Relaxed surfaces of Bi2TeO2 (I4/mmm)

Miller indices refer to the conventional cell with roughly a = 4.0 Å, c = 12.7 Å. A slab's termination, or an adsorbate's site, needn't be the most stable one. Unless it was free, the lattice is the bulk crystal's, which may come from another functional.

A (001) slab (8 Bi, 8 O and 4 Te atoms), relaxed in r2SCAN+D4:
20
Lattice="3.9766 0 0 0 7.9532 0 0 0 27.1696" pbc="T T F"
Te 0 0 7.378
Bi 1.988 1.79 9.12
Bi 1.988 6.164 9.12
O 1.988 3.977 10.327
O 1.988 0 10.413
O 0 1.958 10.383
O 0 5.995 10.383
Bi 0 3.977 11.487
Bi 0 0 11.734
Te 1.988 1.953 13.585
Te 1.988 6 13.585
Bi 0 0 15.436
Bi 0 3.977 15.682
O 1.988 0 16.757
O 0 1.958 16.787
O 1.988 3.977 16.843
O 0 5.995 16.787
Bi 1.988 1.79 18.049
Bi 1.988 6.164 18.049
Te 0 0 19.792

A (001) slab (4 Bi, 4 O and 2 Te atoms), relaxed in r2SCAN+D4 with the first 4 atoms held:
10
Lattice="3.9766 0 0 0 3.9766 0 0 0 25.2174" pbc="T T F"
Te 0 0 11.633
Bi 1.988 1.988 13.585
O 1.988 0 14.81
O 0 1.988 14.81
Bi 0 0 7.456
O 1.988 0 8.446
O 0 1.988 8.446
Bi 1.988 1.988 9.913
Bi 0 0 16.188
Te 1.988 1.988 17.963

A (116) slab (14 Bi, 14 O and 7 Te atoms), relaxed in r2SCAN+D4:
35
Lattice="5.6238 0 0 0 10.5615 0 0 0 24.8768" pbc="T T F"
Bi 0 5.023 7.282
Te 0 1.667 7.371
O 1.356 6.812 7.462
O 4.268 6.812 7.462
Bi 0 8.481 7.839
Bi 2.812 2.358 8.802
O 1.372 4.596 8.953
O 4.252 4.596 8.953
Te 2.812 9.904 9.022
Bi 2.812 6.38 9.095
Bi 0 0.535 10.597
O 1.409 2.326 10.738
O 4.215 2.326 10.738
Bi 0 4.187 10.729
Te 0 7.657 10.705
Bi 2.812 8.841 12.309
O 1.415 0.121 12.438
O 4.209 0.121 12.438
Te 2.812 5.401 12.438
Bi 2.812 1.961 12.568
Bi 0 6.616 14.148
O 1.409 8.477 14.139
O 4.215 8.477 14.139
Te 0 3.146 14.172
Bi 0 10.268 14.28
Bi 2.812 4.423 15.782
Te 2.812 0.899 15.855
O 1.372 6.207 15.924
O 4.252 6.207 15.924
Bi 2.812 8.445 16.075
Bi 0 2.322 17.038
O 1.356 3.991 17.414
O 4.268 3.991 17.414
Te 0 9.136 17.506
Bi 0 5.78 17.595

A (103) slab (10 Bi, 10 O and 5 Te atoms), relaxed in r2SCAN+D4:
25
Lattice="3.9766 0 0 -1.9883 8.7157 0 0 0 27.5074" pbc="T T F"
O 1.988 2.174 7.363
Bi 1.988 0.022 7.921
Te 1.988 6.064 8.035
Bi 0 3.028 8.179
O 0 0.874 8.73
O 0 8.329 10.115
Bi 0 6.052 10.517
Te 1.988 3.224 10.734
Bi 0 0.45 11.077
O 1.988 6.962 11.572
O 0 5.568 13.064
Bi 0 3.388 13.732
Te 1.988 0.551 13.754
Bi 1.988 6.43 13.776
O 1.988 4.25 14.443
O 0 2.855 15.935
Bi 0 0.652 16.43
Te 0 6.593 16.773
Bi 1.988 3.766 16.991
O 1.988 1.489 17.392
O 0 0.228 18.777
Bi 1.988 6.79 19.329
Te 0 3.754 19.473
Bi 1.988 1.08 19.587
O 0 7.644 20.144

A (112) slab (12 Bi, 12 O and 6 Te atoms), relaxed in r2SCAN+D4:
30
Lattice="5.6238 0 0 0 6.9491 0 0 0 28.8969" pbc="T T F"
Bi 0 4.065 7.656
Te 2.812 5.746 7.919
O 1.328 2.378 8.118
O 4.296 2.378 8.118
Bi 0 0.745 8.817
Bi 2.812 2.902 9.646
Te 0 4.647 10.546
O 1.383 1.141 10.573
O 4.24 1.141 10.573
Bi 2.812 6.449 11.252
Bi 0 1.687 12.379
O 1.409 0.035 13.141
O 4.215 0.035 13.141
Te 2.812 3.525 13.164
Bi 0 5.288 14.097
Bi 2.812 0.646 14.8
Te 0 2.408 15.733
O 1.403 5.899 15.756
O 4.221 5.899 15.756
Bi 2.812 4.246 16.518
Bi 0 6.434 17.645
O 1.429 4.792 18.324
O 4.195 4.792 18.324
Te 2.812 1.287 18.351
Bi 0 3.032 19.251
Bi 2.812 5.189 20.08
O 1.484 3.556 20.779
O 4.14 3.556 20.779
Te 0 0.187 20.978
Bi 2.812 1.868 21.241
